Relaxed structures from a DFT study of AlCl3 adsorbed on bare α-MoO3(010)

They can include metastable forms and reference structures, such as a clean host or a free molecule. Learned potentials proposed many of the starting structures, and made any amorphous part.

A slab (1 Al, 3 Cl, 18 Mo and 54 O atoms), relaxed in r2SCAN+rVV10 with the first 27 atoms held:
76
Lattice="11.0355 0 0 0 11.7096 0 0 0 27" pbc="T T F"
O 2.753 3.767 5
O 6.432 3.767 5
O 10.111 3.767 5
O 2.753 7.671 5
O 6.432 7.671 5
O 10.111 7.671 5
O 2.753 11.574 5
O 6.432 11.574 5
O 10.111 11.574 5
Mo 2.754 3.602 6.657
Mo 6.432 3.602 6.657
Mo 10.111 3.602 6.657
Mo 2.754 7.505 6.657
Mo 6.432 7.505 6.657
Mo 10.111 7.505 6.657
Mo 2.754 11.409 6.657
Mo 6.432 11.409 6.657
Mo 10.111 11.409 6.657
O 2.754 1.868 6.876
O 6.432 1.868 6.876
O 10.111 1.868 6.876
O 2.754 5.771 6.876
O 6.432 5.771 6.876
O 10.111 5.771 6.876
O 2.754 9.674 6.876
O 6.432 9.674 6.876
O 10.111 9.674 6.876
O 0.915 3.908 7.195
O 4.591 3.905 7.188
O 8.273 3.905 7.188
O 4.584 7.795 7.182
O 8.28 7.795 7.181
O 0.915 11.703 7.19
O 4.592 11.708 7.185
O 8.272 11.708 7.184
O 0.915 7.802 7.253
O 2.76 3.905 9.032
O 6.432 3.909 9.007
O 10.105 3.905 9.031
O 2.743 7.796 9.049
O 6.432 7.806 9.013
O 10.121 7.796 9.048
O 2.75 11.7 9.015
O 6.432 11.692 9.023
O 10.114 11.7 9.015
O 0.915 2.032 9.302
O 4.596 2.022 9.331
O 8.269 2.022 9.33
O 0.915 9.814 9.319
O 4.58 9.828 9.303
O 8.285 9.828 9.303
O 0.914 5.932 9.422
O 4.593 5.945 9.382
O 8.272 5.944 9.382
Mo 0.914 0.306 9.542
Mo 0.914 8.095 9.52
Mo 4.593 0.289 9.557
Mo 8.271 0.289 9.557
Mo 0.914 4.183 9.579
Mo 4.597 4.199 9.572
Mo 8.268 4.199 9.571
Mo 4.606 8.1 9.582
Mo 8.259 8.1 9.582
O 0.914 0.132 11.197
O 4.589 0.118 11.212
O 8.276 0.118 11.212
O 0.914 3.923 11.217
O 4.642 3.992 11.219
O 8.223 3.992 11.218
O 0.913 7.966 11.239
O 4.671 8.011 11.238
O 8.195 8.011 11.237
Cl 2.698 6.043 12.78
Cl 10.167 6.042 12.783
Al 0.914 7.165 12.946
Cl 0.918 8.79 14.256

A slab (1 Al, 3 Cl, 18 Mo and 54 O atoms), relaxed in r2SCAN+rVV10 with the first 27 atoms held:
76
Lattice="11.0355 0 0 0 11.7096 0 0 0 27" pbc="T T F"
O 2.753 3.767 5
O 6.432 3.767 5
O 10.111 3.767 5
O 2.753 7.671 5
O 6.432 7.671 5
O 10.111 7.671 5
O 2.753 11.574 5
O 6.432 11.574 5
O 10.111 11.574 5
Mo 2.754 3.602 6.657
Mo 6.432 3.602 6.657
Mo 10.111 3.602 6.657
Mo 2.754 7.505 6.657
Mo 6.432 7.505 6.657
Mo 10.111 7.505 6.657
Mo 2.754 11.409 6.657
Mo 6.432 11.409 6.657
Mo 10.111 11.409 6.657
O 2.754 1.868 6.876
O 6.432 1.868 6.876
O 10.111 1.868 6.876
O 2.754 5.771 6.876
O 6.432 5.771 6.876
O 10.111 5.771 6.876
O 2.754 9.674 6.876
O 6.432 9.674 6.876
O 10.111 9.674 6.876
O 4.59 0.005 7.242
O 0.917 3.897 7.189
O 4.592 3.894 7.194
O 8.271 3.899 7.187
O 0.917 7.807 7.191
O 4.592 7.808 7.188
O 8.272 7.806 7.185
O 0.923 11.702 7.187
O 8.264 11.704 7.179
O 10.103 -0.001 9.004
O 2.761 3.894 9.045
O 6.432 3.897 9.013
O 10.11 3.889 9.027
O 2.755 7.805 9.045
O 6.438 7.803 9.015
O 10.109 7.806 9.02
O 6.423 11.701 9.018
O 2.765 11.704 9.061
O 0.923 2.022 9.344
O 8.261 2.02 9.335
O 0.915 5.926 9.328
O 4.593 5.946 9.315
O 8.273 5.932 9.339
O 8.267 9.841 9.337
O 4.597 2.005 9.356
O 0.916 9.839 9.362
O 4.6 9.833 9.354
Mo 4.597 0.281 9.516
Mo 0.893 0.288 9.583
Mo 8.276 0.287 9.568
Mo 0.914 4.194 9.575
Mo 4.6 4.218 9.558
Mo 8.273 4.196 9.562
Mo 0.914 8.098 9.575
Mo 4.599 8.093 9.573
Mo 8.273 8.102 9.562
O 0.777 0.144 11.23
O 4.61 0.098 11.227
O 8.285 0.132 11.222
O 8.265 4.029 11.217
O 0.887 4.055 11.231
O 4.651 4.069 11.212
O 0.88 7.91 11.225
O 4.648 7.908 11.223
O 8.271 7.94 11.217
Cl 2.881 1.896 12.939
Cl 2.81 10.041 12.92
Al 3.978 0.09 13.004
Cl 5.736 0.048 14.13

A slab (1 Al, 3 Cl, 18 Mo and 54 O atoms), relaxed in r2SCAN+rVV10 with the first 27 atoms held:
76
Lattice="11.0355 0 0 0 11.7096 0 0 0 27" pbc="T T F"
O 2.753 3.767 5
O 6.432 3.767 5
O 10.111 3.767 5
O 2.753 7.671 5
O 6.432 7.671 5
O 10.111 7.671 5
O 2.753 11.574 5
O 6.432 11.574 5
O 10.111 11.574 5
Mo 2.754 3.602 6.657
Mo 6.432 3.602 6.657
Mo 10.111 3.602 6.657
Mo 2.754 7.505 6.657
Mo 6.432 7.505 6.657
Mo 10.111 7.505 6.657
Mo 2.754 11.409 6.657
Mo 6.432 11.409 6.657
Mo 10.111 11.409 6.657
O 2.754 1.868 6.876
O 6.432 1.868 6.876
O 10.111 1.868 6.876
O 2.754 5.771 6.876
O 6.432 5.771 6.876
O 10.111 5.771 6.876
O 2.754 9.674 6.876
O 6.432 9.674 6.876
O 10.111 9.674 6.876
O 4.593 0.008 7.238
O 0.917 3.894 7.19
O 4.593 3.89 7.197
O 8.269 3.894 7.189
O 0.915 7.805 7.186
O 4.593 7.811 7.183
O 8.271 7.805 7.186
O 0.922 11.706 7.187
O 8.264 11.706 7.187
O 2.757 3.892 9.046
O 6.429 3.892 9.045
O 10.111 3.891 9.024
O 2.754 7.803 9.024
O 6.432 7.803 9.024
O 10.111 7.799 9.025
O 2.765 11.704 9.036
O 6.421 11.703 9.037
O 10.111 11.708 8.996
O 0.919 5.932 9.324
O 8.267 5.931 9.324
O 4.593 5.957 9.287
O 0.918 9.83 9.318
O 4.593 9.832 9.333
O 8.268 9.83 9.318
O 0.919 2.019 9.384
O 4.593 1.996 9.404
O 8.267 2.019 9.383
Mo 4.593 0.272 9.528
Mo 0.902 0.28 9.572
Mo 8.284 0.28 9.572
Mo 0.911 4.199 9.579
Mo 4.593 4.233 9.567
Mo 8.275 4.198 9.579
Mo 0.915 8.095 9.561
Mo 4.593 8.094 9.564
Mo 8.271 8.095 9.561
O 0.838 0.066 11.217
O 4.59 0.06 11.24
O 8.35 0.067 11.217
O 0.868 4.077 11.235
O 4.594 4.142 11.223
O 8.317 4.077 11.234
O 0.914 7.944 11.218
O 4.593 7.931 11.219
O 8.272 7.944 11.218
Cl 2.816 1.996 12.78
Cl 6.37 1.99 12.78
Al 4.591 0.86 12.959
Cl 4.584 10.954 14.278

A slab (18 Mo and 54 O atoms), relaxed in r2SCAN+rVV10 with the first 27 atoms held:
72
Lattice="11.0355 0 0 0 11.7096 0 0 0 23" pbc="T T F"
O 2.753 3.767 5
O 6.432 3.767 5
O 10.111 3.767 5
O 2.753 7.671 5
O 6.432 7.671 5
O 10.111 7.671 5
O 2.753 11.574 5
O 6.432 11.574 5
O 10.111 11.574 5
Mo 2.754 3.602 6.657
Mo 6.432 3.602 6.657
Mo 10.111 3.602 6.657
Mo 2.754 7.505 6.657
Mo 6.432 7.505 6.657
Mo 10.111 7.505 6.657
Mo 2.754 11.409 6.657
Mo 6.432 11.409 6.657
Mo 10.111 11.409 6.657
O 2.754 1.868 6.876
O 6.432 1.868 6.876
O 10.111 1.868 6.876
O 2.754 5.771 6.876
O 6.432 5.771 6.876
O 10.111 5.771 6.876
O 2.754 9.674 6.876
O 6.432 9.674 6.876
O 10.111 9.674 6.876
O 0.915 3.9 7.194
O 4.593 3.899 7.194
O 8.271 3.899 7.194
O 0.915 7.802 7.194
O 4.593 7.803 7.194
O 8.271 7.802 7.194
O 0.915 11.706 7.194
O 4.593 11.707 7.194
O 8.271 11.706 7.194
O 2.754 3.895 9.031
O 6.432 3.895 9.031
O 10.111 3.895 9.03
O 2.754 7.799 9.032
O 6.432 7.799 9.031
O 10.111 7.799 9.031
O 2.754 11.702 9.03
O 6.432 11.702 9.03
O 10.111 11.702 9.03
O 0.915 2.024 9.342
O 4.593 2.024 9.343
O 8.271 2.024 9.342
O 0.914 5.927 9.346
O 4.593 5.928 9.344
O 8.272 5.927 9.343
O 0.915 9.831 9.342
O 4.593 9.831 9.342
O 8.272 9.831 9.342
Mo 0.914 0.288 9.566
Mo 4.593 0.289 9.566
Mo 8.272 0.289 9.566
Mo 0.914 4.191 9.567
Mo 4.593 4.192 9.567
Mo 8.272 4.192 9.567
Mo 0.914 8.096 9.567
Mo 4.593 8.096 9.567
Mo 8.271 8.096 9.566
O 0.914 0.125 11.224
O 4.593 0.125 11.224
O 8.272 0.125 11.224
O 0.914 4.026 11.225
O 4.593 4.029 11.225
O 8.272 4.029 11.224
O 0.913 7.935 11.225
O 4.595 7.934 11.225
O 8.271 7.934 11.224
